Relaxed structures from a DFT study of Si on C's site near the interface of SiO2 on the polar faces of 4H-SiC

They can include metastable forms and reference structures, such as a clean host or a free molecule. Learned potentials proposed many of the starting structures, and made any amorphous part.

A periodic cell (C90H8O63Si121, charge -1, net moment 1 μB), relaxed in HSE06:
282
Lattice="11.0972 0 0 -0.4268 11.089 0 -0.8096 0.6209 25.9901" pbc="T T T"
C 4.12 4.642 0.381
C 3.205 7.753 0.538
C 4.949 1.672 0.642
C 1.909 2.418 0.638
Si 0.592 3.74 0.646
C 9.934 3.073 0.71
C 6.163 6.899 0.696
C 8.283 9.071 0.726
C 2.319 10.626 0.739
C 10.847 0.171 0.774
C 7.936 1.062 0.775
C 7.038 3.93 0.81
Si 2.823 5.937 0.819
C 9.24 6.075 0.804
C 0.183 8.349 0.834
C 5.318 9.864 0.79
C 1.095 5.468 0.978
Si 3.618 2.94 1.206
Si 5.743 5.167 1.295
Si 7.881 7.342 1.34
Si 4.892 8.135 1.331
Si 1.896 8.883 1.335
Si 7.036 10.363 1.305
Si 1.452 0.748 1.373
Si 6.594 2.216 1.39
Si 8.754 4.348 1.412
Si 9.987 9.559 1.401
Si 4.038 11.086 1.362
Si 9.63 1.427 1.497
Si -0.195 6.642 1.491
Si 2.74 5.871 3.034
C 3.635 2.87 3.149
C 5.789 5.134 3.207
C 7.856 7.361 3.234
C 4.916 8.155 3.225
C 1.885 8.925 3.238
C 7.04 10.36 3.214
C 4.041 11.053 3.245
C 1.456 0.739 3.256
C 9.576 1.421 3.333
C 6.585 2.192 3.268
C 0.554 3.601 3.27
C 8.757 4.386 3.28
C -0.315 6.652 3.343
C 9.988 9.578 3.281
Si 3.19 1.186 3.847
Si 6.604 8.636 3.839
Si 6.168 0.466 3.871
Si 0.175 1.962 3.903
Si 8.299 2.673 3.9
Si 5.298 3.424 3.854
Si 2.236 3.931 3.87
Si 10.479 4.857 3.887
Si 7.478 5.616 3.857
Si 4.647 6.436 3.922
Si 1.334 7.269 3.938
Si 9.532 7.864 3.911
Si 3.605 9.341 3.876
Si 0.605 10.12 3.879
Si 8.719 10.805 3.907
C 6.591 8.606 5.748
C 6.165 0.451 5.767
C 3.183 1.2 5.763
C 0.188 1.918 5.807
C 8.296 2.668 5.786
C 5.307 3.419 5.762
C 2.341 4.124 5.783
C 10.443 4.892 5.793
C 7.45 5.63 5.759
C 4.497 6.392 5.801
C 1.469 7.136 5.809
C 9.568 7.856 5.797
C 3.606 9.333 5.778
C 0.617 10.073 5.783
C 8.718 10.795 5.792
Si 1.473 0.709 6.406
Si 9.578 1.43 6.395
Si 6.584 2.174 6.382
Si 3.612 2.916 6.408
Si 0.628 3.652 6.388
Si 8.738 4.397 6.38
Si 5.747 5.14 6.39
Si 2.763 5.872 6.361
Si -0.236 6.615 6.394
Si 7.858 7.364 6.375
Si 4.895 8.113 6.403
Si 1.901 8.849 6.416
Si 10.005 9.575 6.406
Si 7.014 10.315 6.403
Si 4.034 11.058 6.397
C 1.481 0.702 8.305
C 9.574 1.421 8.273
C 6.581 2.155 8.271
C 3.618 2.908 8.308
C 0.639 3.655 8.276
C 8.73 4.385 8.267
C 5.733 5.136 8.271
C 2.759 5.872 8.28
C -0.22 6.614 8.271
C 7.858 7.362 8.254
C 4.889 8.103 8.293
C 1.907 8.837 8.303
C 10.011 9.57 8.296
C 7.013 10.311 8.3
C 4.035 11.052 8.3
Si 6.995 3.882 8.85
Si 9.159 6.142 8.837
Si 7.875 0.948 8.924
Si 1.908 2.432 8.932
Si 10.04 3.134 8.86
Si 4.032 4.637 8.921
Si 1.052 5.374 8.912
Si 6.163 6.86 8.902
Si 3.187 7.595 8.92
Si 0.196 8.333 8.911
Si 8.296 9.076 8.909
Si 5.309 9.818 8.936
Si 2.332 10.559 8.928
Si -0.663 11.299 8.915
Si 4.886 1.68 8.951
C 10.052 3.116 10.723
C 6.985 3.868 10.701
C 9.16 6.143 10.686
C 7.88 0.946 10.837
C 1.909 2.433 10.841
C 4.038 4.633 10.832
C 1.053 5.366 10.826
C 6.166 6.854 10.798
C 3.193 7.592 10.829
C 0.193 8.321 10.802
C 8.296 9.069 10.806
C 5.31 9.81 10.84
C 2.329 10.551 10.817
C -0.667 11.3 10.811
C 4.883 1.673 10.881
Si 8.733 4.376 11.101
Si 1.473 0.7 11.416
Si 5.772 5.114 11.394
Si -0.257 6.583 11.398
Si 7.882 7.322 11.393
Si 1.897 8.823 11.421
Si 10.014 9.567 11.4
Si 7.023 10.302 11.445
Si 9.588 1.448 11.463
Si 6.608 2.185 11.46
Si 3.603 2.923 11.503
Si 0.604 3.644 11.46
Si 2.765 5.867 11.455
Si 4.901 8.083 11.468
Si 4.022 11.022 11.488
C 8.741 4.354 12.825
C 1.477 0.695 13.275
C 5.82 5.097 13.275
C -0.283 6.548 13.299
C 7.903 7.285 13.288
C 1.88 8.813 13.296
C 10.017 9.575 13.27
C 7.025 10.295 13.334
C 9.584 1.469 13.445
C 6.623 2.192 13.393
C 0.565 3.642 13.416
C 2.787 5.877 13.361
C 4.921 8.072 13.412
C 4.019 10.997 13.409
C 3.585 2.936 13.467
Si 10.196 4.81 13.849
Si 7.64 5.453 13.797
Si 9.599 7.829 13.844
Si 8.358 2.898 13.883
Si 4.558 6.314 13.923
Si 1.422 7.088 13.894
Si 0.619 10.061 13.885
Si 8.731 10.789 13.939
Si 6.172 0.441 13.962
Si 3.162 1.162 13.971
Si 0.227 1.889 14.001
Si 5.35 3.429 13.963
Si 2.251 4.211 14.032
Si 6.667 8.541 13.962
Si 3.557 9.231 14.033
C 8.722 4.426 15.14
H 1.26 7.159 15.341
O 9.548 7.951 15.475
O 0.67 10.219 15.531
O 6.064 0.423 15.577
O 2.952 1.034 15.603
O 5.511 3.638 15.595
O 2.005 4.488 15.648
O 4.799 6.173 15.553
O 6.998 8.565 15.594
O 8.738 10.515 15.57
O 0.434 1.665 15.664
O 3.326 8.951 15.651
Si 8.493 9.003 16.127
Si 1.529 0.543 16.226
H 8.704 4.466 16.225
Si 5.189 4.925 16.519
Si 6.238 0.714 17.136
H 10.412 1.751 17.071
Si 2.404 5.139 17.078
O 2.434 6.752 17.077
Si 3.083 8.24 17.1
O 7.463 1.744 17.307
O 3.884 4.59 17.407
O 4.907 1.413 17.744
O 6.277 5.272 17.656
O 8.759 8.919 17.694
O 4.547 8.157 17.764
O 6.099 10.369 17.842
O 1.212 11.467 17.827
O 10.027 1.508 17.923
O 2.1 9.085 18.066
O 1.501 4.573 18.289
Si 8.619 2.109 18.372
O 8.714 3.731 18.5
Si 5.588 9.037 18.613
O 8.947 6.432 18.685
Si 8.395 7.941 18.923
Si 1.477 10.294 18.944
O 6.784 8.037 19.032
Si 4.563 2.185 19.128
O 3.003 2.576 19.208
Si 5.887 5.009 19.248
O 5.492 3.454 19.391
Si 8.705 5.027 19.471
Si 1.897 3.676 19.592
H 4.843 5.902 19.738
O 0.083 9.956 19.675
O 8.191 1.386 19.753
O 4.849 9.536 19.939
O 0.545 2.951 20.1
O 7.235 5.189 20.126
O 2.51 10.641 20.162
O 4.951 1.143 20.289
O 9.062 8.52 20.256
O 9.808 4.794 20.617
Si 4.064 10.735 20.655
O 2.464 4.615 20.807
Si -0.994 9.607 20.832
Si -0.479 3.525 21.228
Si 8.693 1.096 21.258
O 9.25 10.896 21.305
O 9.586 2.385 21.675
O 1.073 6.621 21.758
Si 1.692 5.168 22.131
O -0.248 8.912 22.088
O 7.362 0.892 22.172
O 4.561 10.604 22.185
O 0.474 4.112 22.402
Si 0.213 7.533 22.785
Si 5.644 11.474 23.04
O 10.015 6.662 23.239
O 2.604 5.388 23.443
O 5.2 1.486 23.788
O 8.425 4.422 24.014
O 1.217 7.86 24.026
O 4.328 3.696 24.181
O 5.103 6.072 24.238
O 3.986 8.299 24.243
O 2.291 10.187 24.216
O 9.553 2.027 24.297
O 6.749 8.239 24.335
O 6.201 10.625 24.275
O -0.016 11.429 24.322
O 2.668 1.654 24.355
Si 9.496 5.643 24.391
O 8.755 10.377 24.373
Si 3.787 5.144 24.533
Si 4.146 2.217 24.742
Si 2.469 8.662 24.698
Si 5.336 7.567 24.818
Si 10.028 0.605 24.906
Si 7.357 9.685 24.868
Si 1.491 11.411 24.883
Si 8.573 3.121 25.007
O -0.337 4.822 24.97
O 7.264 2.138 25.367
O 8.699 6.68 25.376
H 1.218 2.861 25.552
H 6.265 4.525 25.707
H -0.667 8.889 25.732
H 4.497 10.497 25.687

A periodic cell (C90H8O63Si121, charge -2), relaxed in HSE06:
282
Lattice="11.0972 0 0 -0.4268 11.089 0 -0.8096 0.6209 25.9901" pbc="T T T"
C 4.099 4.652 0.387
Si 0.588 3.78 0.468
C 3.188 7.752 0.543
C 4.941 1.678 0.648
C 1.896 2.432 0.618
C 9.927 3.088 0.688
C 6.151 6.905 0.708
C 8.275 9.077 0.736
C 2.309 10.637 0.746
C 10.839 0.18 0.776
C 7.928 1.071 0.788
C 7.023 3.939 0.828
C 1.031 5.481 0.782
Si 2.747 5.925 0.845
C 9.22 6.074 0.796
C 0.176 8.357 0.838
C 5.309 9.864 0.803
Si 3.601 2.957 1.204
Si 5.718 5.175 1.306
Si 7.877 7.34 1.339
Si 4.871 8.129 1.341
Si 1.888 8.884 1.335
Si 7.029 10.368 1.314
Si 1.442 0.769 1.372
Si 6.585 2.224 1.399
Si 8.752 4.354 1.414
Si -0.166 6.6 1.433
Si 9.987 9.561 1.404
Si 4.029 11.091 1.366
Si 9.633 1.45 1.49
Si 2.789 5.882 3.045
C 3.634 2.876 3.155
C 5.794 5.139 3.224
C 7.861 7.363 3.238
C 4.921 8.159 3.239
C 1.887 8.927 3.243
C 7.041 10.365 3.223
C 1.455 0.744 3.26
C 9.579 1.428 3.335
C 6.585 2.196 3.28
C 0.561 3.602 3.35
C 8.762 4.386 3.288
C -0.307 6.649 3.32
C 9.99 9.583 3.286
C 4.04 11.057 3.253
Si 3.188 1.194 3.848
Si 6.608 8.638 3.84
Si 6.167 0.471 3.874
Si 0.18 1.967 3.915
Si 8.304 2.678 3.902
Si 5.296 3.431 3.858
Si 2.241 3.951 3.878
Si 10.489 4.864 3.884
Si 7.484 5.617 3.857
Si 1.342 7.255 3.922
Si 9.548 7.857 3.897
Si 3.606 9.341 3.878
Si 0.609 10.121 3.876
Si 8.723 10.812 3.905
Si 4.656 6.442 3.956
C 6.169 0.454 5.775
C 3.186 1.204 5.771
C 0.19 1.909 5.826
C 8.302 2.67 5.794
C 5.312 3.423 5.773
C 2.355 4.13 5.801
C 10.443 4.902 5.803
C 7.457 5.632 5.766
C 4.515 6.399 5.834
C 1.474 7.137 5.81
C 9.575 7.858 5.795
C 6.599 8.61 5.755
C 3.612 9.335 5.786
C 0.623 10.074 5.787
C 8.722 10.799 5.796
Si 1.477 0.708 6.41
Si 9.583 1.431 6.399
Si 6.59 2.178 6.383
Si 3.617 2.92 6.412
Si 0.633 3.655 6.374
Si 8.745 4.401 6.381
Si 5.758 5.144 6.399
Si 2.773 5.877 6.361
Si -0.23 6.619 6.392
Si 7.867 7.366 6.372
Si 4.905 8.119 6.412
Si 1.905 8.847 6.411
Si 10.01 9.576 6.401
Si 7.02 10.319 6.403
Si 4.036 11.061 6.397
C 1.487 0.703 8.314
C 9.578 1.423 8.282
C 6.587 2.156 8.279
C 3.624 2.909 8.318
C 0.644 3.657 8.277
C 8.734 4.387 8.276
C 5.741 5.136 8.284
C 2.765 5.877 8.289
C -0.214 6.618 8.277
C 7.864 7.364 8.259
C 4.896 8.109 8.306
C 1.912 8.839 8.308
C 10.016 9.572 8.299
C 7.019 10.314 8.306
C 4.04 11.054 8.307
Si 9.165 6.144 8.837
Si -0.231 0.212 8.915
Si 7.88 0.95 8.926
Si 1.913 2.434 8.931
Si 10.047 3.137 8.859
Si 7.002 3.882 8.855
Si 4.037 4.639 8.923
Si 1.058 5.376 8.909
Si 6.17 6.863 8.903
Si 3.192 7.598 8.922
Si 0.202 8.335 8.91
Si 8.302 9.078 8.908
Si 5.315 9.822 8.939
Si 2.338 10.56 8.929
Si 4.891 1.681 8.953
C 10.058 3.117 10.727
C 6.99 3.868 10.709
C 9.165 6.144 10.69
C 7.885 0.947 10.844
C 1.914 2.435 10.846
C 4.044 4.634 10.838
C 1.058 5.367 10.83
C 6.171 6.855 10.804
C 3.199 7.594 10.835
C 0.199 8.323 10.806
C 8.302 9.07 10.81
C 5.316 9.813 10.847
C 2.335 10.552 10.823
C -0.661 11.301 10.816
C 4.889 1.674 10.888
Si 8.739 4.377 11.101
Si 1.478 0.702 11.417
Si 5.777 5.115 11.395
Si -0.251 6.585 11.397
Si 7.888 7.323 11.393
Si 1.903 8.825 11.422
Si 10.019 9.568 11.4
Si 7.029 10.304 11.447
Si 9.594 1.45 11.463
Si 6.613 2.186 11.463
Si 3.608 2.924 11.503
Si 0.609 3.646 11.46
Si 2.77 5.869 11.454
Si 4.906 8.086 11.469
Si 4.027 11.024 11.489
C 8.747 4.356 12.827
C 1.482 0.696 13.279
C 5.826 5.098 13.28
C -0.277 6.549 13.301
C 7.909 7.286 13.29
C 1.885 8.815 13.3
C 10.022 9.576 13.274
C 7.03 10.295 13.338
C 6.629 2.193 13.4
C 0.57 3.643 13.419
C 2.793 5.879 13.363
C 4.926 8.074 13.415
C 4.024 10.999 13.413
C 9.59 1.47 13.45
C 3.59 2.937 13.471
Si 10.202 4.811 13.85
Si 7.646 5.455 13.798
Si 9.605 7.83 13.844
Si 8.364 2.9 13.885
Si 4.563 6.315 13.924
Si 1.427 7.089 13.894
Si 0.624 10.062 13.887
Si 8.736 10.79 13.941
Si 6.177 0.44 13.963
Si 3.166 1.164 13.974
Si 0.233 1.89 14.004
Si 5.355 3.431 13.966
Si 2.257 4.212 14.03
Si 6.672 8.541 13.963
Si 3.562 9.233 14.034
C 8.729 4.427 15.143
H 1.264 7.16 15.341
O 9.553 7.95 15.477
O 0.673 10.22 15.534
O 6.068 0.416 15.579
O 2.956 1.035 15.608
O 5.514 3.64 15.6
O 2.013 4.49 15.646
O 4.804 6.177 15.555
O 7.001 8.563 15.595
O 8.741 10.514 15.574
O 0.438 1.666 15.668
O 3.33 8.957 15.655
Si 8.497 9 16.128
Si 1.533 0.543 16.23
H 8.712 4.467 16.228
Si 5.195 4.929 16.52
Si 6.242 0.707 17.137
H 10.41 1.744 17.07
Si 2.409 5.144 17.075
O 2.438 6.756 17.075
Si 3.085 8.244 17.102
O 7.464 1.74 17.306
O 3.889 4.598 17.409
O 4.909 1.403 17.744
O 6.283 5.275 17.657
O 8.759 8.911 17.694
O 4.549 8.157 17.766
O 6.106 10.363 17.842
O 1.213 11.463 17.831
O 10.025 1.496 17.92
O 2.102 9.085 18.071
O 1.501 4.576 18.277
Si 8.62 2.101 18.374
O 8.716 3.723 18.496
Si 5.591 9.035 18.616
O 8.947 6.423 18.681
Si 8.396 7.932 18.922
O 6.784 8.03 19.032
Si 1.476 10.291 18.951
Si 4.566 2.18 19.125
O 3.009 2.58 19.192
Si 5.894 5.003 19.248
O 5.502 3.446 19.378
Si 8.712 5.018 19.471
Si 1.902 3.679 19.581
H 4.848 5.891 19.743
O 0.082 9.95 19.68
O 8.189 1.377 19.752
O 4.849 9.538 19.938
O 0.549 2.942 20.067
O 7.241 5.18 20.126
O 2.511 10.639 20.166
O 4.947 1.142 20.29
O 9.063 8.51 20.252
O 9.818 4.781 20.609
Si 4.065 10.734 20.665
O 2.472 4.625 20.785
Si -0.996 9.595 20.84
Si -0.464 3.508 21.212
Si 8.691 1.088 21.261
O 9.242 10.883 21.299
O 9.599 2.371 21.656
O 1.046 6.6 21.751
Si 1.699 5.163 22.123
O -0.257 8.894 22.088
O 7.356 0.891 22.164
O 4.568 10.602 22.188
O 0.509 4.076 22.367
Si 0.199 7.513 22.797
Si 5.642 11.481 23.051
O 9.991 6.655 23.241
O 2.608 5.385 23.429
O 5.188 1.496 23.773
O 8.319 4.412 23.984
O 1.228 7.857 24
O 4.319 3.702 24.184
O 5.082 6.083 24.245
O 2.264 10.186 24.218
O 9.482 1.999 24.28
O 3.978 8.318 24.251
O 6.73 8.251 24.342
O 6.207 10.642 24.284
O -0.028 11.459 24.323
O 2.671 1.65 24.352
Si 9.444 5.605 24.364
O 8.755 10.363 24.379
Si 3.772 5.148 24.55
Si 4.143 2.224 24.75
Si 2.454 8.663 24.713
O -0.432 4.619 24.776
Si 5.319 7.574 24.833
Si 10.011 0.608 24.911
Si 7.352 9.687 24.882
Si 1.479 11.417 24.891
Si 8.534 3.128 24.992
O 7.22 2.151 25.379
O 8.627 6.616 25.36
H 1.25 2.827 25.546
H 6.252 4.534 25.725
H -0.666 8.906 25.735
H 4.486 10.494 25.7

A periodic cell (C90H8O63Si121), relaxed in HSE06:
282
Lattice="11.0972 0 0 -0.4268 11.089 0 -0.8096 0.6209 25.9901" pbc="T T T"
C 4.104 4.607 0.392
C 3.18 7.687 0.53
C 4.946 1.644 0.638
C 0.948 5.295 0.589
C 7.961 1.056 0.738
C 6.153 6.873 0.68
C 8.277 9.041 0.708
C 2.324 10.579 0.743
C 10.854 0.128 0.773
C 1.892 2.393 0.761
C 10.01 3.062 0.782
C 7.04 3.899 0.782
Si 2.743 5.858 0.801
C 9.182 6.077 0.801
C 0.184 8.305 0.805
C 5.312 9.83 0.776
Si 3.635 2.902 1.219
Si 5.74 5.139 1.276
Si 4.877 8.098 1.315
Si 1.897 8.836 1.327
Si 7.038 10.339 1.275
Si 1.463 0.676 1.383
Si 6.6 2.187 1.362
Si 0.612 3.591 1.372
Si 8.744 4.329 1.397
Si -0.217 6.591 1.414
Si 7.849 7.332 1.35
Si 9.983 9.514 1.385
Si 4.041 11.052 1.357
Si 9.632 1.377 1.5
Si 2.739 5.847 3.014
C 6.596 2.159 3.246
C 3.648 2.837 3.161
C 5.795 5.1 3.191
C 7.85 7.336 3.233
C 4.917 8.126 3.21
C 1.885 8.886 3.228
C 7.044 10.336 3.192
C 4.045 11.021 3.239
C 1.463 0.697 3.263
C 9.585 1.386 3.334
C 0.573 3.575 3.26
C 8.759 4.358 3.268
C -0.295 6.597 3.282
C 9.992 9.538 3.266
Si 6.602 8.614 3.834
Si 6.173 0.436 3.863
Si 3.201 1.149 3.856
Si 0.178 1.889 3.922
Si 8.299 2.64 3.894
Si 5.315 3.391 3.852
Si 2.295 3.917 3.906
Si 10.452 4.853 3.901
Si 7.474 5.591 3.853
Si 4.653 6.407 3.897
Si 1.337 7.235 3.93
Si 9.539 7.823 3.885
Si 3.607 9.309 3.87
Si 0.606 10.075 3.88
Si 8.72 10.763 3.902
C 7.45 5.601 5.749
C 6.59 8.579 5.738
C 6.168 0.423 5.757
C 3.187 1.17 5.763
C 0.194 1.901 5.799
C 8.296 2.639 5.776
C 5.31 3.389 5.755
C 2.336 4.092 5.788
C 10.45 4.858 5.782
C 4.489 6.36 5.776
C 1.464 7.107 5.798
C 9.576 7.818 5.772
C 3.605 9.304 5.769
C 0.617 10.044 5.778
C 8.72 10.763 5.783
Si 1.48 0.678 6.409
Si 9.574 1.401 6.393
Si 6.585 2.144 6.382
Si 3.619 2.881 6.414
Si 0.629 3.624 6.408
Si 8.732 4.367 6.379
Si 5.745 5.113 6.385
Si 2.761 5.85 6.363
Si -0.234 6.59 6.396
Si 7.86 7.336 6.366
Si 4.893 8.084 6.396
Si 1.902 8.821 6.415
Si 10.006 9.541 6.402
Si 7.014 10.287 6.402
Si 4.038 11.027 6.397
C 7.859 7.339 8.242
C 1.479 0.678 8.298
C 9.575 1.397 8.264
C 6.582 2.13 8.266
C 3.618 2.885 8.304
C 0.638 3.631 8.277
C 8.73 4.362 8.258
C 5.732 5.114 8.26
C 2.758 5.848 8.272
C -0.221 6.588 8.264
C 4.888 8.076 8.283
C 1.906 8.811 8.297
C 10.01 9.542 8.286
C 7.013 10.287 8.293
C 4.036 11.027 8.294
Si 6.993 3.859 8.847
Si 9.157 6.12 8.836
Si 7.874 0.923 8.923
Si 1.909 2.406 8.936
Si 10.036 3.109 8.862
Si 4.033 4.614 8.922
Si 1.052 5.353 8.916
Si 6.164 6.838 8.899
Si 3.187 7.572 8.921
Si 0.195 8.309 8.91
Si 8.295 9.052 8.908
Si 5.309 9.793 8.934
Si 2.333 10.534 8.927
Si -0.665 11.273 8.913
Si 4.886 1.655 8.953
C 10.05 3.096 10.719
C 6.983 3.849 10.694
C 9.158 6.124 10.681
C 7.878 0.926 10.832
C 1.907 2.414 10.837
C 4.037 4.614 10.827
C 1.051 5.347 10.823
C 6.165 6.834 10.792
C 3.192 7.571 10.824
C 0.191 8.3 10.796
C 8.294 9.049 10.801
C 5.309 9.79 10.834
C 2.327 10.531 10.811
C -0.669 11.279 10.803
C 4.881 1.653 10.877
Si 8.73 4.357 11.101
Si 1.471 0.68 11.414
Si 5.77 5.096 11.393
Si -0.259 6.564 11.4
Si 7.88 7.303 11.394
Si 1.896 8.804 11.421
Si 10.012 9.547 11.4
Si 7.02 10.283 11.446
Si 9.586 1.429 11.462
Si 6.606 2.167 11.459
Si 3.601 2.905 11.505
Si 0.602 3.625 11.462
Si 2.763 5.848 11.457
Si 4.9 8.064 11.469
Si 4.021 11.002 11.488
C 8.738 4.339 12.822
C 1.474 0.68 13.269
C 5.817 5.082 13.272
C -0.286 6.533 13.299
C 7.9 7.27 13.286
C 1.876 8.798 13.293
C 10.015 9.56 13.267
C 7.019 10.281 13.332
C 9.582 1.454 13.436
C 6.621 2.179 13.389
C 0.562 3.628 13.412
C 2.783 5.861 13.36
C 4.918 8.056 13.408
C 4.017 10.981 13.406
C 3.581 2.923 13.463
Si 10.193 4.794 13.849
Si 7.637 5.438 13.796
Si 9.595 7.815 13.846
Si 8.355 2.883 13.881
Si 4.554 6.299 13.924
Si 1.42 7.073 13.895
Si 0.617 10.047 13.885
Si 8.728 10.776 13.934
Si 6.167 0.429 13.967
Si 3.16 1.149 13.964
Si 0.224 1.875 13.996
Si 5.347 3.416 13.964
Si 2.245 4.197 14.039
Si 6.663 8.527 13.963
Si 3.553 9.216 14.034
C 8.72 4.409 15.138
H 1.259 7.145 15.342
O 9.541 7.943 15.476
O 0.669 10.214 15.529
O 6.054 0.436 15.582
O 2.951 1.029 15.593
O 5.507 3.628 15.594
O 4.79 6.16 15.552
O 6.993 8.559 15.592
O 3.319 8.937 15.648
O 8.734 10.51 15.563
O 0.428 1.657 15.656
O 1.99 4.482 15.654
Si 8.488 9 16.126
Si 1.529 0.542 16.218
H 8.703 4.45 16.223
Si 5.178 4.912 16.52
Si 6.218 0.738 17.144
H 10.4 1.767 17.082
Si 2.392 5.131 17.089
O 2.431 6.745 17.085
Si 3.073 8.238 17.105
O 7.447 1.766 17.313
O 3.871 4.571 17.405
O 6.262 5.269 17.657
O 8.75 8.936 17.692
O 4.887 1.445 17.751
O 4.535 8.17 17.775
O 1.225 11.486 17.818
O 10.015 1.542 17.938
O 6.072 10.393 17.853
O 2.085 9.09 18.061
O 1.493 4.577 18.312
Si 8.603 2.148 18.374
O 8.706 3.769 18.501
Si 5.573 9.055 18.622
O 8.939 6.466 18.703
Si 8.383 7.973 18.93
Si 1.474 10.31 18.931
O 6.773 8.06 19.037
Si 4.544 2.204 19.144
O 2.983 2.595 19.26
Si 5.869 5.024 19.25
O 5.472 3.472 19.415
Si 8.687 5.06 19.479
Si 1.874 3.696 19.631
O 0.06 10.004 19.637
H 4.822 5.923 19.727
O 8.168 1.447 19.765
O 4.842 9.543 19.959
O 7.214 5.214 20.131
O 0.522 2.989 20.169
O 2.498 10.645 20.162
O 4.94 1.152 20.294
O 9.046 8.573 20.259
O 9.78 4.834 20.638
Si 4.051 10.745 20.66
Si 10.088 9.675 20.8
O 2.423 4.646 20.851
Si 8.67 1.147 21.263
Si -0.517 3.576 21.275
O 9.242 10.96 21.293
O 9.54 2.439 21.72
O 1.036 6.668 21.768
O -0.229 9.007 22.053
O 7.347 0.918 22.187
Si 1.65 5.218 22.16
O 4.542 10.63 22.199
O 0.412 4.188 22.473
Si 0.182 7.625 22.752
Si 5.629 11.495 23.046
O 9.926 6.818 23.191
O 2.562 5.447 23.477
O 5.198 1.504 23.821
O 1.162 7.926 24.018
O 8.722 4.463 24.084
O 4.251 3.686 24.159
O 5.103 6.034 24.248
O 3.954 8.237 24.225
O 2.364 10.188 24.247
O 9.722 2.051 24.329
O 6.691 8.267 24.279
O 6.188 10.659 24.295
O -0.003 11.309 24.332
O 2.62 1.654 24.381
Si 9.491 5.877 24.427
O 8.729 10.387 24.357
Si 3.758 5.143 24.533
Si 4.106 2.213 24.738
Si 2.458 8.643 24.692
Si 5.322 7.545 24.794
Si 7.332 9.683 24.844
Si 1.5 11.376 24.888
Si 9.628 11.657 24.901
Si 8.755 3.138 25.052
O -0.216 5.579 25.22
O 7.411 2.16 25.351
O 8.505 6.771 25.353
H 0.997 3.026 25.658
H 6.27 4.494 25.678
H -0.65 8.887 25.7
H 4.482 10.472 25.673
